Relaxed structures from a DFT study of an O vacancy in a stack of amorphous HfO2 between TiN(001) electrodes

They can include metastable forms and reference structures, such as a clean host or a free molecule. Learned potentials proposed many of the starting structures, and made any amorphous part.

A periodic cell (Hf53N65O105Ti65, net moment 0.4 μB), relaxed in HSE06:
288
Lattice="10.79 0 0 0 10.79 0 -0.3902 -0.1193 27.2244" pbc="T T T"
Ti 4.096 3.225 0.022
N 10.294 4.454 0.021
N 5.314 7.782 0.022
N 9.399 8.656 0.02
N 0.328 0.307 0.083
Ti 2.378 0.703 0.07
N 4.488 1.149 0.093
Ti 6.56 1.681 0.086
N 8.621 1.977 0.095
Ti 10.692 2.263 0.138
Ti 8.128 4.104 0.11
Ti 1.663 4.902 0.095
Ti 5.657 5.705 0.07
N 7.783 6.149 0.071
Ti 9.888 6.603 0.074
N 1.147 6.932 0.065
Ti 3.237 7.349 0.079
Ti 7.336 8.089 0.103
Ti 0.706 9.072 0.131
Ti 4.901 9.893 0.106
Ti 9.082 10.744 0.146
Ti 2.84 9.432 2.04
N 2.399 0.732 2.144
N 10.7 2.395 2.139
Ti 1.981 2.804 2.117
N 4.057 3.231 2.097
Ti 6.142 3.589 2.1
N 8.208 4.053 2.144
Ti 10.296 4.503 2.107
N 1.578 4.865 2.12
Ti 3.609 5.33 2.071
N 5.72 5.712 2.111
N 3.234 7.361 2.131
N 7.375 8.207 2.133
Ti 9.468 8.57 2.063
Ti 6.909 10.335 2.069
Ti 0.323 0.334 2.203
Ti 4.496 1.106 2.151
N 6.556 1.571 2.167
Ti 8.644 2.018 2.157
Ti 7.807 6.106 2.165
N 9.864 6.543 2.162
Ti 1.145 6.91 2.175
Ti 5.32 7.826 2.179
N 0.753 9.029 2.17
N 4.876 9.857 2.163
N 9.048 10.704 2.164
N 4.48 1.146 4.245
Ti 10.698 2.345 4.195
N 1.999 2.8 4.231
Ti 4.078 3.252 4.189
N 6.137 3.63 4.231
Ti 8.18 4.063 4.189
N 10.289 4.469 4.229
Ti 1.625 4.859 4.172
N 3.639 5.289 4.226
Ti 5.676 5.724 4.228
N 7.804 6.127 4.249
N 1.16 6.959 4.227
Ti 3.251 7.372 4.228
N 5.314 7.786 4.212
N 9.461 8.614 4.248
Ti 0.745 9.087 4.216
N 2.825 9.447 4.237
Ti 4.883 9.821 4.248
N 6.966 10.271 4.239
N 0.337 0.317 4.271
Ti 2.387 0.716 4.282
Ti 6.584 1.522 4.299
N 8.622 1.974 4.272
Ti 9.876 6.582 4.308
Ti 7.374 8.214 4.254
Ti 9.073 10.669 4.308
Ti 0.307 0.316 6.346
N 2.396 0.759 6.343
N 6.566 1.559 6.335
Ti 1.99 2.801 6.321
N 4.063 3.209 6.308
Ti 6.125 3.593 6.33
N 8.215 4.044 6.327
Ti 10.325 4.502 6.322
N 5.731 5.703 6.299
Ti 1.115 6.94 6.272
N 3.242 7.361 6.301
Ti 5.346 7.801 6.259
N 7.41 8.191 6.346
N 0.739 9.035 6.33
N 4.904 9.866 6.343
Ti 4.505 1.188 6.383
Ti 8.586 2.028 6.42
N -0.092 2.388 6.377
N 1.576 4.871 6.351
Ti 3.649 5.227 6.402
Ti 7.841 6.067 6.359
N 9.878 6.519 6.355
Ti 9.504 8.56 6.394
Ti 2.799 9.476 6.432
Ti 6.978 10.292 6.391
N 9.04 10.688 6.379
Ti 3.258 7.342 8.229
Ti 5.712 5.75 8.339
Ti 2.329 0.745 8.371
Ti 6.555 1.483 8.365
N 1.98 2.831 8.413
Ti 4.041 3.331 8.384
N 6.138 3.627 8.36
Ti 8.2 3.99 8.409
N 10.293 4.457 8.419
Ti 9.971 6.521 8.385
N 1.182 6.969 8.378
N 5.318 7.789 8.389
Ti 7.345 8.236 8.373
Ti 0.791 9 8.38
Ti 4.918 9.756 8.367
Ti 9.1 10.652 8.417
N 0.348 0.311 8.514
N 4.448 1.163 8.521
Ti -0.048 2.465 8.471
Ti 1.551 4.87 8.485
N 3.641 5.355 8.522
N 7.816 6.118 8.468
N 2.853 9.406 8.53
N 8.598 1.937 8.598
N 9.516 8.601 8.554
N 6.962 10.229 8.56
O 10.545 2.266 10.438
O 5.744 5.769 10.396
O 7.634 8.142 10.466
O 0.775 9.216 10.499
O 2.456 0.563 10.604
O 6.542 1.286 10.588
O 4.084 3.354 10.564
O 8.131 4.008 10.604
O 1.679 5.202 10.56
Hf 7.706 5.976 10.593
O 9.834 6.483 10.576
Hf 2.861 9.236 10.643
O 4.798 10.046 10.63
O 9.066 10.635 10.624
Hf 4.46 1.425 10.661
Hf 3.783 5.349 10.697
Hf 8.5 2.073 10.824
Hf 9.714 8.505 11.114
Hf 0.389 0.534 11.188
O 3.442 7.386 11.189
Hf 6.745 9.859 11.281
Hf 0.546 5.602 12.149
O 5.727 8.461 12.55
O 8.331 9.033 12.62
O 9.486 1.602 12.668
O 4.126 1.651 12.739
O 7.665 6.095 12.709
O 10.506 7.432 12.732
O -0.129 9.945 12.743
O 1.258 1.351 12.814
O 4.215 5.406 12.801
O 2.623 9.293 12.821
O 6.914 0.255 12.959
O 1.875 4.005 13.036
O 10.003 4.335 12.965
Hf 3.98 7.477 13.27
O 1.857 6.602 13.523
Hf 3.779 3.592 13.684
Hf 7.836 4.379 13.739
Hf 2.801 0.439 13.752
Hf 7.229 7.784 13.834
Hf 8.947 10.719 13.761
Hf 0.407 2.88 13.945
Hf 0.81 8.491 14.101
O 5.503 7.183 14.685
Hf 6.104 0.69 14.812
O 2.436 2.209 14.83
O 4.41 10.279 14.753
O 8.006 1.361 15.02
O 6.378 4.726 14.982
O 7.415 9.479 15.008
O 4.988 2.334 15.121
O 2.94 7.876 15.166
O 9.985 9.569 15.215
O 1.756 10.146 15.182
O 8.931 3.934 15.35
O -0.122 1.546 15.433
O 0.57 4.628 15.425
O 3.45 4.529 15.472
O 8.16 6.715 15.484
Hf 2.027 5.981 15.599
O 0.283 7.159 15.781
Hf 9.727 5.551 16.394
Hf 6.209 6.191 16.374
Hf 3.709 9.383 16.454
Hf 8.997 2.314 16.603
Hf 3.542 2.606 16.604
Hf 0.368 10.634 16.617
O 6.264 -0.025 16.757
Hf 8.017 9.565 16.975
O 3.269 0.663 17.077
O 4.78 7.742 17.122
O 9.269 0.411 17.253
O 7.361 2.426 17.677
O 10.182 3.622 17.679
O 7.655 5.261 17.702
O 2.071 6.357 17.688
O 1.951 9.283 17.717
O 5.003 5.168 17.79
O 7.213 7.857 17.915
O 4.941 2.49 18.035
O 2.364 3.578 17.993
O 10.102 9.126 17.988
O 0.987 1.074 18.115
O 10.021 6.425 18.27
Hf 0.775 7.736 18.537
O 4.481 9.867 18.465
Hf 5.969 0.814 18.688
Hf 6.378 3.845 18.695
O 7.607 10.414 18.86
Hf 3.276 5.213 18.957
Hf 2.666 0.101 19.053
Hf 0.662 2.865 19.103
Hf 5.359 8.08 19.064
Hf 8.284 6.504 19.428
Hf 9.516 10.361 19.669
O 9.72 1.583 19.776
O 3.774 7.026 19.942
O 6.819 2.117 20.077
O 6.355 6.615 20.113
O 0.706 10.035 20.123
O 4.436 0.983 20.187
O 4.681 4.213 20.238
O 7.609 4.534 20.238
O 8.64 8.459 20.222
O 1.952 1.628 20.415
O 2.056 4.353 20.415
O 1.131 7.076 20.398
O 10.338 3.81 20.545
O 5.962 9.342 20.602
O 3.054 9.634 20.761
Hf 8.534 2.801 20.861
O 9.346 6.228 21.219
Hf 3.417 2.845 21.51
Hf 0.43 5.347 21.522
Hf 5.732 5.357 21.708
Hf 2.777 7.635 21.787
Hf 4.717 10.425 21.807
O 9.052 10.595 21.798
Hf 1.522 -0.023 21.855
Hf 7.638 9.04 21.878
O 3.299 0.952 22.545
O 4.959 3.516 22.715
O 4.158 6.171 22.686
O 6.651 7.22 22.667
O 8.435 2.352 22.763
O 1.712 6.224 22.834
O 4.279 8.656 22.776
O 1.729 9.116 22.942
O 2.217 3.53 22.984
O 7.084 4.766 23.031
O 6.424 10.355 22.977
O 0.538 1.176 23.078
O 10.077 4.804 23.145
Hf 8.542 6.183 23.095
O 8.98 8.187 23.132
Hf 9.439 0.998 23.626
Hf 2.953 5.232 24.329
Hf 5.16 7.56 24.32
Hf 5.937 3.601 24.634
Hf 1.724 2.395 24.726
O 5.12 5.56 25.005
O 3.085 7.255 25.005
Hf 2.317 9.274 25.022
O 8.558 10.517 24.966
O 6.12 1.621 25.097
O 10.347 2.307 25.083
O 3.613 3.313 25.13
O 9.261 6.383 25.084
Hf 6.389 10.447 25.105
O 2.13 0.512 25.206
Hf 9.843 4.324 25.157
O 1.194 4.557 25.184
O 6.926 8.278 25.152
Hf 9.203 8.466 25.15
O 0.334 8.945 25.247
O 4.538 9.534 25.151
O 7.858 3.907 25.28
N 1.617 2.635 27.088
N 5.726 3.566 27.083
N 3.243 5.187 27.173
N 2.435 9.304 27.16
N 6.576 10.212 27.21

A periodic cell (Hf53N65O105Ti65), relaxed in HSE06:
288
Lattice="10.79 0 0 0 10.79 0 -0.3902 -0.1193 27.2244" pbc="T T T"
Ti 4.093 3.234 0.028
N 10.29 4.464 0.028
N 5.306 7.794 0.011
N 9.392 8.67 0.017
N 0.322 0.319 0.08
Ti 2.37 0.708 0.074
N 4.484 1.161 0.084
Ti 6.56 1.688 0.085
N 8.618 1.987 0.084
Ti 10.683 2.273 0.14
Ti 8.127 4.121 0.117
Ti 1.656 4.921 0.098
Ti 5.651 5.721 0.068
N 7.778 6.164 0.062
Ti 9.884 6.617 0.072
N 1.141 6.945 0.063
Ti 3.233 7.359 0.078
Ti 7.327 8.099 0.104
Ti 0.699 9.083 0.128
Ti 4.891 9.906 0.106
Ti 9.08 10.758 0.147
Ti 2.836 9.45 2.038
N 2.396 0.747 2.143
Ti 4.495 1.123 2.144
Ti 8.639 2.04 2.148
N 10.696 2.41 2.14
Ti 1.977 2.816 2.115
N 4.054 3.247 2.094
Ti 6.138 3.606 2.103
N 8.206 4.07 2.142
Ti 10.294 4.524 2.107
N 1.575 4.883 2.12
Ti 3.607 5.345 2.066
N 5.716 5.728 2.106
N 3.23 7.378 2.127
N 7.373 8.224 2.132
Ti 9.463 8.584 2.059
Ti 6.906 10.349 2.064
Ti 0.317 0.346 2.201
N 6.555 1.589 2.163
Ti 7.8 6.119 2.155
N 9.86 6.56 2.16
Ti 1.141 6.931 2.174
Ti 5.317 7.844 2.174
N 0.748 9.046 2.167
N 4.875 9.873 2.16
N 9.043 10.72 2.163
N 4.481 1.168 4.242
Ti 10.694 2.367 4.2
N 1.998 2.82 4.226
Ti 4.076 3.27 4.176
N 6.137 3.651 4.227
Ti 8.179 4.088 4.169
N 10.287 4.492 4.226
Ti 1.627 4.88 4.168
N 3.639 5.31 4.223
Ti 5.673 5.745 4.221
N 7.804 6.148 4.247
N 1.157 6.98 4.221
Ti 3.246 7.392 4.218
N 5.314 7.808 4.208
Ti 7.379 8.235 4.247
N 9.46 8.635 4.246
Ti 0.739 9.109 4.214
N 2.824 9.469 4.232
Ti 4.888 9.845 4.241
N 6.965 10.292 4.236
N 0.335 0.339 4.269
Ti 2.389 0.738 4.27
Ti 6.589 1.544 4.29
N 8.621 1.996 4.27
Ti 9.876 6.603 4.306
Ti 9.066 10.691 4.301
Ti 0.318 0.34 6.345
N 2.4 0.786 6.333
N 6.568 1.585 6.329
Ti 1.99 2.831 6.311
N 4.067 3.236 6.302
Ti 6.129 3.625 6.322
N 8.215 4.071 6.317
Ti 10.318 4.527 6.316
N 1.577 4.898 6.344
N 5.732 5.728 6.291
N 9.876 6.545 6.349
Ti 1.12 6.966 6.263
N 3.244 7.387 6.289
Ti 5.351 7.826 6.254
N 7.412 8.215 6.338
N 0.741 9.058 6.324
N 4.909 9.894 6.334
Ti 4.501 1.216 6.382
Ti 8.595 2.064 6.442
N -0.088 2.416 6.368
Ti 3.661 5.253 6.401
Ti 7.829 6.088 6.37
Ti 9.502 8.586 6.394
Ti 2.806 9.5 6.421
Ti 6.978 10.311 6.394
N 9.043 10.715 6.37
Ti 3.253 7.372 8.21
Ti 5.707 5.776 8.335
Ti 2.348 0.771 8.357
Ti 6.557 1.521 8.359
Ti -0.033 2.509 8.443
N 1.99 2.859 8.405
Ti 4.036 3.363 8.384
N 6.14 3.657 8.357
Ti 8.195 4.019 8.402
N 10.293 4.487 8.418
Ti 9.98 6.54 8.376
N 1.187 6.996 8.373
N 5.319 7.816 8.384
Ti 7.346 8.266 8.368
Ti 0.797 9.02 8.37
Ti 4.937 9.788 8.358
Ti 9.101 10.682 8.403
N 0.361 0.343 8.524
N 4.456 1.193 8.512
Ti 1.557 4.908 8.474
N 3.637 5.391 8.518
N 7.814 6.148 8.457
N 2.863 9.439 8.508
N 8.618 1.968 8.579
N 9.524 8.629 8.569
N 6.971 10.267 8.579
O 10.586 2.312 10.442
O 5.736 5.806 10.409
O 7.619 8.19 10.461
O 0.801 9.229 10.478
O 2.486 0.584 10.586
O 6.557 1.335 10.62
Hf 4.464 1.467 10.641
O 4.087 3.396 10.567
O 1.673 5.238 10.569
Hf 7.702 5.995 10.564
O 9.825 6.506 10.56
Hf 2.894 9.249 10.605
O 4.819 10.084 10.63
O 9.074 10.687 10.598
Hf 8.555 2.101 10.738
O 8.088 4.018 10.653
Hf 3.776 5.39 10.675
Hf 9.699 8.552 11.041
Hf 0.45 0.563 11.113
Hf 6.783 9.958 11.233
O 3.439 7.415 11.259
Hf 0.521 5.653 12.133
O 5.712 8.525 12.561
O 8.351 9.142 12.585
O 4.106 1.727 12.732
O 9.423 1.706 12.713
O 7.646 6.229 12.652
O 10.499 7.504 12.674
O -0.11 10.031 12.668
O 1.251 1.389 12.789
O 4.178 5.425 12.833
O 2.583 9.358 12.803
O 6.901 0.287 12.998
O 1.8 4.03 13.049
O 9.959 4.439 12.997
Hf 4.001 7.485 13.294
O 1.778 6.648 13.565
Hf 3.675 3.631 13.689
Hf 7.203 7.898 13.746
Hf 8.992 0.001 13.797
Hf 2.802 0.511 13.76
Hf 0.304 2.878 13.938
Hf 0.874 8.636 13.901
Hf 7.987 4.793 14.013
O 5.569 7.161 14.677
O 4.414 10.245 14.699
Hf 6.062 0.683 14.823
O 2.366 2.224 14.856
O 6.324 4.644 15.002
O 7.951 1.31 15.081
O 4.93 2.302 15.109
O 7.525 9.42 15.062
O 10.139 9.45 15.088
O 2.985 7.865 15.164
O 1.827 10.172 15.195
O -0.209 1.393 15.328
O 8.277 6.373 15.258
O 9.045 3.771 15.355
O 0.602 4.58 15.445
O 3.43 4.532 15.504
Hf 2.016 6 15.62
O 0.304 7.006 16.252
Hf 6.181 6.14 16.394
Hf 3.752 9.383 16.449
Hf 8.993 2.182 16.633
Hf 3.506 2.588 16.616
Hf 9.821 5.324 16.578
Hf 0.367 10.495 16.6
O 6.149 10.661 16.755
O 3.334 0.639 17.113
O 4.824 7.723 17.103
Hf 7.912 9.524 17.063
O 9.259 0.27 17.2
O 7.341 2.359 17.66
O 10.191 3.535 17.687
O 7.675 5.198 17.651
O 2.252 6.305 17.695
O 1.93 9.239 17.684
O 5.029 5.165 17.812
O 7.236 7.739 17.866
O 0.983 1.02 18.049
O 4.929 2.507 18.029
O 2.341 3.533 18.024
O 10.075 9.02 18.008
Hf 0.764 7.58 18.372
O 10.045 6.199 18.451
O 4.434 9.775 18.498
Hf 5.89 0.795 18.679
Hf 6.399 3.81 18.696
O 7.548 10.404 18.875
Hf 3.287 5.144 19.006
Hf 2.628 0.026 19.054
Hf 0.68 2.771 19.143
Hf 5.326 7.997 19.083
Hf 8.289 6.452 19.465
O 9.686 1.523 19.691
Hf 9.508 10.282 19.703
O 3.801 6.963 19.988
O 6.785 2.085 20.059
O 6.354 6.528 20.113
O 0.68 10.077 20.145
O 4.411 0.924 20.166
O 7.687 4.467 20.188
O 8.578 8.42 20.223
O 4.709 4.166 20.255
O 1.156 7.003 20.327
O 1.948 1.587 20.402
O 2.072 4.293 20.456
O 10.36 3.712 20.584
O 5.927 9.257 20.611
Hf 8.528 2.724 20.836
O 3.015 9.59 20.764
O 9.334 6.206 21.242
Hf 0.411 5.317 21.508
Hf 3.403 2.824 21.552
Hf 5.684 5.349 21.739
Hf 2.725 7.608 21.779
Hf 4.692 10.373 21.797
O 9.013 10.576 21.771
Hf 1.509 -0.04 21.878
Hf 7.605 9.017 21.897
O 3.293 0.923 22.535
O 8.405 2.328 22.747
O 4.931 3.511 22.739
O 4.113 6.152 22.701
O 6.616 7.201 22.681
O 1.67 6.202 22.828
O 4.238 8.632 22.783
O 1.693 9.089 22.944
O 2.204 3.504 23.011
O 7.066 4.746 23.013
O 6.391 10.337 22.967
O 0.507 1.165 23.068
Hf 8.523 6.158 23.111
O 8.957 8.168 23.129
O 10.061 4.788 23.15
Hf 9.427 1.019 23.655
Hf 2.94 5.233 24.348
Hf 5.14 7.563 24.336
Hf 5.932 3.601 24.655
Hf 1.717 2.402 24.769
O 5.115 5.566 25.008
O 3.065 7.254 25.012
Hf 2.304 9.274 25.026
O 8.54 10.514 24.953
O 6.12 1.623 25.093
O 10.331 2.313 25.086
O 3.605 3.321 25.144
O 9.258 6.388 25.088
O 6.914 8.286 25.147
Hf 9.191 8.468 25.149
O 4.522 9.539 25.147
Hf 6.373 10.446 25.106
O 2.119 0.512 25.195
Hf 9.841 4.339 25.168
O 1.181 4.572 25.192
O 0.318 8.957 25.245
O 7.854 3.925 25.271
N 1.61 2.645 27.084
N 5.725 3.576 27.08
N 3.237 5.199 27.165
N 2.427 9.313 27.158
N 6.568 10.225 27.205

A periodic cell (Hf53N65O105Ti65), relaxed in HSE06:
288
Lattice="10.79 0 0 0 10.79 0 -0.3902 -0.1193 27.2244" pbc="T T T"
Ti 4.084 3.241 0.015
N 10.29 4.458 0.015
N 5.311 7.787 0.026
N 9.397 8.658 0.018
N 0.325 0.309 0.082
Ti 2.385 0.715 0.065
N 4.477 1.151 0.101
Ti 6.549 1.679 0.082
N 8.613 1.989 0.102
Ti 10.688 2.268 0.135
Ti 8.128 4.083 0.089
Ti 1.655 4.905 0.093
Ti 5.653 5.717 0.073
N 7.78 6.154 0.098
Ti 9.872 6.596 0.081
N 1.141 6.937 0.064
Ti 3.226 7.344 0.08
Ti 7.345 8.113 0.093
Ti 0.691 9.074 0.131
Ti 4.905 9.883 0.101
Ti 9.064 10.753 0.142
Ti 2.834 9.44 2.041
N 2.391 0.734 2.143
N 10.695 2.398 2.132
Ti 1.979 2.799 2.11
N 4.05 3.235 2.096
Ti 6.139 3.595 2.087
N 8.198 4.06 2.138
Ti 10.276 4.508 2.098
N 1.569 4.871 2.121
Ti 3.604 5.337 2.072
N 5.713 5.716 2.11
N 3.225 7.366 2.132
N 7.368 8.209 2.131
Ti 9.457 8.573 2.064
Ti 6.896 10.341 2.058
Ti 0.325 0.332 2.197
Ti 4.479 1.112 2.156
N 6.546 1.574 2.163
Ti 8.638 2.019 2.176
Ti 7.811 6.111 2.185
N 9.86 6.547 2.163
Ti 1.135 6.922 2.172
Ti 5.314 7.823 2.179
N 0.746 9.032 2.172
N 4.868 9.86 2.162
N 9.04 10.707 2.158
N 4.464 1.149 4.243
N 8.616 1.971 4.246
Ti 10.699 2.351 4.181
N 1.988 2.803 4.236
Ti 4.062 3.263 4.191
N 6.125 3.635 4.224
Ti 8.178 4.041 4.224
N 10.28 4.469 4.224
Ti 1.617 4.863 4.178
N 3.63 5.294 4.225
Ti 5.655 5.733 4.22
N 7.791 6.135 4.237
N 1.152 6.963 4.228
Ti 3.236 7.375 4.231
N 5.306 7.79 4.212
Ti 0.734 9.089 4.219
N 2.814 9.454 4.241
N 6.954 10.276 4.238
N 0.329 0.321 4.272
Ti 2.384 0.723 4.29
Ti 6.556 1.514 4.296
Ti 9.877 6.577 4.301
Ti 7.365 8.244 4.272
N 9.451 8.618 4.251
Ti 4.872 9.817 4.252
Ti 9.057 10.682 4.306
N 6.553 1.563 6.339
Ti 8.582 2.015 6.326
Ti 1.974 2.789 6.337
N 4.045 3.214 6.308
Ti 6.104 3.603 6.319
N 8.205 4.043 6.335
Ti 10.32 4.505 6.324
N 1.563 4.876 6.349
N 5.719 5.709 6.297
Ti 7.841 6.091 6.317
Ti 1.093 6.951 6.275
N 3.227 7.367 6.306
Ti 5.342 7.801 6.26
N 7.402 8.198 6.347
N 0.728 9.043 6.338
N 4.892 9.869 6.348
Ti 0.299 0.328 6.354
N 2.38 0.76 6.353
Ti 4.478 1.195 6.373
N 10.685 2.39 6.376
Ti 3.627 5.226 6.398
N 9.872 6.524 6.353
Ti 9.489 8.56 6.4
Ti 2.791 9.49 6.439
Ti 6.965 10.294 6.403
N 9.03 10.691 6.385
Ti 3.251 7.346 8.238
N 6.126 3.628 8.346
Ti 5.695 5.754 8.332
Ti 2.301 0.767 8.387
Ti 6.584 1.503 8.366
N 1.952 2.832 8.417
Ti 4.057 3.338 8.382
Ti 8.2 3.957 8.375
N 10.281 4.456 8.415
Ti 9.955 6.511 8.387
N 1.165 6.972 8.382
N 5.312 7.799 8.386
Ti 7.348 8.248 8.371
Ti 0.771 8.992 8.39
Ti 4.901 9.768 8.377
Ti 9.07 10.708 8.433
N 0.327 0.331 8.537
N 4.439 1.174 8.525
N 8.59 1.954 8.483
Ti 10.649 2.459 8.519
Ti 1.542 4.87 8.473
N 3.631 5.353 8.519
N 7.805 6.104 8.457
N 2.837 9.414 8.536
N 9.501 8.608 8.551
N 6.951 10.234 8.58
O 8.149 4.028 10.433
O 5.734 5.769 10.374
O 10.372 2.277 10.484
O 7.625 8.129 10.453
O 0.759 9.232 10.502
O 2.435 0.582 10.598
O 6.539 1.339 10.581
O 4.066 3.358 10.552
O 1.674 5.198 10.557
Hf 7.693 5.974 10.6
O 9.816 6.477 10.563
Hf 2.846 9.265 10.65
O 4.805 10.064 10.628
Hf 4.444 1.433 10.67
Hf 3.771 5.353 10.701
O 9.014 10.619 10.675
Hf 9.718 8.491 11.117
Hf 0.307 0.57 11.2
Hf 8.325 2.217 11.243
O 3.434 7.397 11.154
Hf 6.787 9.878 11.242
Hf 0.563 5.577 12.161
O 5.732 8.473 12.538
O 8.335 8.994 12.618
O 4.142 1.638 12.744
O 7.67 6.076 12.683
O 10.524 7.409 12.726
O 1.283 1.352 12.796
O 9.585 1.562 12.796
O 4.21 5.411 12.783
O 2.637 9.282 12.819
O -0.111 9.918 12.774
O 6.998 0.298 12.916
O 1.887 4 13.05
O 10.006 4.31 12.953
Hf 3.984 7.487 13.253
O 1.873 6.598 13.521
Hf 2.801 0.432 13.749
Hf 3.813 3.591 13.687
Hf 7.862 4.367 13.731
Hf 7.213 7.758 13.812
Hf 8.968 10.647 13.789
Hf 0.418 2.849 13.963
Hf 0.831 8.463 14.108
O 5.489 7.15 14.661
O 4.43 10.277 14.735
Hf 6.119 0.697 14.779
O 2.452 2.199 14.826
O 6.349 4.678 14.96
O 7.394 9.436 14.985
O 8.049 1.226 15.11
O 5 2.318 15.132
O 2.947 7.875 15.164
O 1.754 10.135 15.171
O 9.959 9.56 15.28
O 8.949 3.879 15.35
O 0.577 4.62 15.424
O -0.079 1.539 15.489
O 3.467 4.519 15.473
O 8.155 6.664 15.456
Hf 2.041 5.967 15.594
O 0.296 7.147 15.775
Hf 6.214 6.141 16.334
Hf 9.727 5.521 16.389
Hf 3.748 9.38 16.449
Hf 9.025 2.287 16.628
Hf 3.549 2.594 16.606
Hf 0.404 10.621 16.64
O 6.248 -0.041 16.736
Hf 8.026 9.582 16.945
O 3.285 0.649 17.072
O 4.815 7.739 17.106
O 9.322 0.4 17.356
O 7.367 2.411 17.673
O 10.194 3.616 17.692
O 7.669 5.251 17.688
O 2.1 6.347 17.675
O 1.977 9.275 17.715
O 5.02 5.162 17.79
O 7.259 7.871 17.906
O 4.947 2.492 18.036
O 2.378 3.577 17.994
O 10.137 9.1 17.991
O 1.021 1.072 18.13
O 10.043 6.403 18.26
Hf 0.799 7.717 18.519
O 4.496 9.857 18.469
Hf 5.975 0.811 18.671
Hf 6.396 3.839 18.693
O 7.595 10.401 18.849
Hf 3.297 5.21 18.954
Hf 5.395 8.077 19.045
Hf 2.686 0.094 19.058
Hf 0.68 2.865 19.114
Hf 8.305 6.514 19.41
Hf 9.531 10.368 19.616
O 9.744 1.588 19.786
O 3.8 7.026 19.935
O 6.833 2.112 20.073
O 6.379 6.612 20.103
O 0.713 10.046 20.131
O 4.449 0.977 20.181
O 4.698 4.211 20.24
O 7.63 4.532 20.229
O 8.662 8.471 20.214
O 1.97 1.629 20.424
O 2.071 4.353 20.414
O 1.151 7.072 20.388
O 10.353 3.811 20.555
O 5.97 9.331 20.608
O 3.06 9.633 20.764
Hf 8.545 2.798 20.86
O 9.359 6.238 21.21
Hf 3.426 2.848 21.51
Hf 0.44 5.353 21.517
Hf 5.744 5.366 21.701
Hf 2.79 7.639 21.775
Hf 4.728 10.425 21.802
O 9.056 10.614 21.799
Hf 1.527 -0.018 21.852
Hf 7.657 9.056 21.861
O 3.313 0.955 22.546
O 4.964 3.524 22.72
O 4.168 6.176 22.683
O 6.659 7.229 22.66
O 8.444 2.367 22.768
O 1.723 6.23 22.829
O 4.283 8.66 22.776
O 1.735 9.118 22.941
O 2.22 3.534 22.98
O 7.089 4.776 23.03
O 6.431 10.362 22.976
O 0.544 1.182 23.082
O 10.085 4.818 23.145
Hf 8.548 6.193 23.081
O 8.986 8.198 23.131
Hf 9.437 0.99 23.609
Hf 2.952 5.237 24.322
Hf 5.162 7.561 24.31
Hf 5.929 3.607 24.633
Hf 1.716 2.395 24.714
O 5.117 5.565 25.006
O 3.084 7.258 25.005
Hf 2.315 9.275 25.016
O 8.557 10.521 24.97
O 6.112 1.625 25.096
O 10.345 2.311 25.081
O 3.608 3.316 25.13
Hf 9.843 4.326 25.148
O 9.25 6.387 25.082
Hf 9.2 8.468 25.146
Hf 6.386 10.453 25.097
O 2.131 0.515 25.206
O 1.193 4.56 25.181
O 6.925 8.28 25.153
O 0.332 8.946 25.247
O 4.535 9.536 25.151
O 7.853 3.907 25.281
N 1.611 2.637 27.087
N 5.72 3.572 27.076
N 3.238 5.19 27.174
N 2.428 9.308 27.16
N 6.571 10.212 27.207
